Relaxed crystal structures

MoS2 (P-3m1), relaxed in PBEsol:
{"group": "P-3m1", "cell": {"a": 3.141, "c": 6.12}, "sites": [["Mo", "1a", 0, 0, 0], ["S", "2d", "1/3", "2/3", 0.2591]]}
